Relaxed crystal structures

YRhGa (Pnma), relaxed in PBEsol:
{"group": "Pnma", "cell": {"a": 6.732, "b": 4.263, "c": 7.684}, "sites": [["Y", "4c", 0.027, 0.25, 0.1882], ["Rh", "4c", 0.2705, 0.25, 0.8897], ["Ga", "4c", 0.1548, 0.25, 0.5686]]}

Y3Zn2Ga9 (Immm), relaxed in r2SCAN:
{"group": "Immm", "cell": {"a": 4.17, "b": 9.971, "c": 12.382}, "sites": [["Y", "2a", 0, 0, 0], ["Y", "4i", 0, 0, 0.3212], ["Zn", "4h", 0, 0.217, 0.5], ["Ga", "2d", 0.5, 0, 0.5], ["Ga", "8l", 0, 0.2745, 0.14], ["Ga", "8l", 0, 0.3743, 0.3373]]}

ErRuGa3 (Pm-3m), relaxed in r2SCAN:
{"group": "Pm-3m", "cell": {"a": 6.345}, "sites": [["Er", "3c", 0, 0.5, 0.5], ["Ru", "3d", 0.5, 0, 0], ["Ga", "1b", 0.5, 0.5, 0.5], ["Ga", "8g", 0.2113, 0.2113, 0.2113]]}

La2NiGa10 (I4/mmm), relaxed in r2SCAN:
{"group": "I4/mmm", "cell": {"a": 4.342, "c": 26.095}, "sites": [["La", "4e", 0, 0, 0.1428], ["Ni", "2a", 0, 0, 0], ["Ga", "4d", 0, 0.5, 0.25], ["Ga", "4e", 0, 0, 0.3036], ["Ga", "4e", 0, 0, 0.397], ["Ga", "8g", 0, 0.5, 0.0484]]}

Er3Ag3Ga8 (Immm), relaxed in r2SCAN:
{"group": "Immm", "cell": {"a": 4.254, "b": 9.471, "c": 12.803}, "sites": [["Er", "2a", 0, 0, 0], ["Er", "4i", 0, 0, 0.3009], ["Ag", "2d", 0.5, 0, 0.5], ["Ag", "4h", 0, 0.1966, 0.5], ["Ga", "8l", 0, 0.2813, 0.1432], ["Ga", "8l", 0, 0.3699, 0.341]]}

Er3Ag2Ga9 (Immm), relaxed in r2SCAN:
{"group": "Immm", "cell": {"a": 4.168, "b": 9.983, "c": 12.446}, "sites": [["Er", "2a", 0, 0, 0], ["Er", "4i", 0, 0, 0.3183], ["Ga", "2d", 0.5, 0, 0.5], ["Ag", "4h", 0, 0.2184, 0.5], ["Ga", "8l", 0, 0.2762, 0.1402], ["Ga", "8l", 0, 0.3762, 0.3348]]}

ErPdGa (Pnma), relaxed in r2SCAN:
{"group": "Pnma", "cell": {"a": 6.841, "b": 4.418, "c": 7.55}, "sites": [["Er", "4c", 0.0155, 0.25, 0.2007], ["Pd", "4c", 0.2816, 0.25, 0.9054], ["Ga", "4c", 0.1795, 0.25, 0.577]]}

Li2RhGa (Fm-3m), relaxed in r2SCAN:
{"group": "Fm-3m", "cell": {"a": 5.845}, "sites": [["Li", "8c", 0.25, 0.25, 0.25], ["Rh", "4b", 0.5, 0.5, 0.5], ["Ga", "4a", 0, 0, 0]]}
